Relaxed structures from a DFT study of gaseous Rh(thd); name: (2,2,6,6-tetramethyl-3,5-heptanedionato)rhodium

They can include metastable forms and fragments. An ion may have rearranged or come apart. Learned potentials proposed many of the starting structures.

The neutral form of Rh(thd) (11 C, 19 H, 2 O and 1 Rh atoms, singlet), relaxed in ωB97X-D3(BJ):
33
pbc="F F F"
Rh -0.974 1.625 2.788
C 0.504 -2.735 -0.108
C 0.085 -2.218 1.273
C -1.199 -2.945 1.715
C 1.215 -2.501 2.281
C -0.2 -0.704 1.309
O -0.558 -0.286 2.457
C -0.058 0.088 0.151
C -0.274 1.474 0.014
C -0.064 2.178 -1.341
C 1.023 3.252 -1.143
C 0.366 1.232 -2.469
C -1.394 2.851 -1.728
O -0.643 2.266 0.941
H 0.684 -3.82 -0.05
H 1.433 -2.261 -0.459
H -0.28 -2.568 -0.863
H -2.025 -2.745 1.013
H -1.026 -4.033 1.74
H -1.51 -2.616 2.716
H 1.428 -3.582 2.314
H 0.933 -2.167 3.289
H 2.141 -1.978 1.99
H 0.256 -0.434 -0.744
H 1.981 2.792 -0.852
H 1.18 3.807 -2.082
H 0.73 3.964 -0.358
H 1.328 0.743 -2.249
H 0.49 1.809 -3.399
H -0.388 0.452 -2.658
H -1.277 3.399 -2.677
H -1.716 3.559 -0.951
H -2.19 2.1 -1.862

The cation of Rh(thd) (11 C, 19 H, 2 O and 1 Rh atoms, charge +1, doublet), relaxed in ωB97X-D3(BJ):
33
pbc="F F F"
Rh -2.255 -2.103 1.107
C 1.646 -2.974 -1.197
C 0.856 -1.741 -1.684
C 1.833 -0.616 -2.047
C 0.009 -2.107 -2.92
C -0.108 -1.338 -0.566
O -0.934 -2.284 -0.251
C -0.081 -0.075 0.039
C -0.916 0.387 1.065
C -0.8 1.794 1.656
C 0.312 2.616 0.994
C -0.503 1.642 3.163
C -2.156 2.5 1.45
O -1.858 -0.312 1.614
H 2.232 -2.741 -0.293
H 0.981 -3.821 -0.979
H 2.349 -3.284 -1.984
H 2.472 -0.333 -1.196
H 1.313 0.279 -2.419
H 2.495 -0.97 -2.851
H 0.679 -2.4 -3.742
H -0.667 -2.949 -2.713
H -0.59 -1.247 -3.262
H 0.665 0.62 -0.326
H 0.341 3.611 1.462
H 0.133 2.764 -0.082
H 1.303 2.159 1.134
H 0.446 1.109 3.331
H -1.309 1.103 3.682
H -0.414 2.641 3.614
H -2.099 3.517 1.866
H -2.403 2.587 0.38
H -2.972 1.968 1.959

The anion of Rh(thd) (11 C, 19 H, 2 O and 1 Rh atoms, charge -1, doublet), relaxed in ωB97X-D3(BJ):
33
pbc="F F F"
Rh -1.045 2.023 2.792
C 2.466 -1.242 -0.19
C 2.268 -0.427 1.094
C 2.421 -1.361 2.307
C 3.34 0.675 1.157
C 0.881 0.273 1.221
O 0.749 0.925 2.285
C -0.067 0.123 0.176
C -1.372 0.671 0.088
C -2.24 0.37 -1.17
C -1.569 -0.528 -2.218
C -3.531 -0.31 -0.683
C -2.586 1.721 -1.819
O -1.951 1.403 0.928
H 3.471 -1.699 -0.186
H 2.387 -0.612 -1.09
H 1.728 -2.055 -0.275
H 1.664 -2.163 2.28
H 3.421 -1.829 2.314
H 2.283 -0.796 3.241
H 4.353 0.233 1.147
H 3.218 1.271 2.073
H 3.251 1.356 0.294
H 0.247 -0.486 -0.663
H -1.314 -1.517 -1.805
H -2.258 -0.685 -3.066
H -0.647 -0.074 -2.615
H -3.307 -1.285 -0.218
H -4.223 -0.48 -1.527
H -4.029 0.318 0.07
H -3.265 1.578 -2.679
H -1.674 2.226 -2.18
H -3.071 2.381 -1.085
